Relaxed crystal structures

In2Ge2O7 (Fd-3m), relaxed in r2SCANh:
{"group": "Fd-3m", "origin": 2, "cell": {"a": 9.701}, "sites": [["Ge", "16c", 0, 0, 0], ["In", "16d", 0.5, 0.5, 0.5], ["O", "8b", 0.375, 0.375, 0.375], ["O", "48f", 0.3285, 0.125, 0.125]]}

SrInReO6 (P-31c), relaxed in r2SCAN:
{"group": "P-31c", "cell": {"a": 5.426, "c": 10.326}, "sites": [["Sr", "2b", 0, 0, 0], ["In", "2c", "1/3", "2/3", 0.25], ["Re", "2d", "2/3", "1/3", 0.25], ["O", "12i", 0.0372, 0.3981, 0.6454]]}
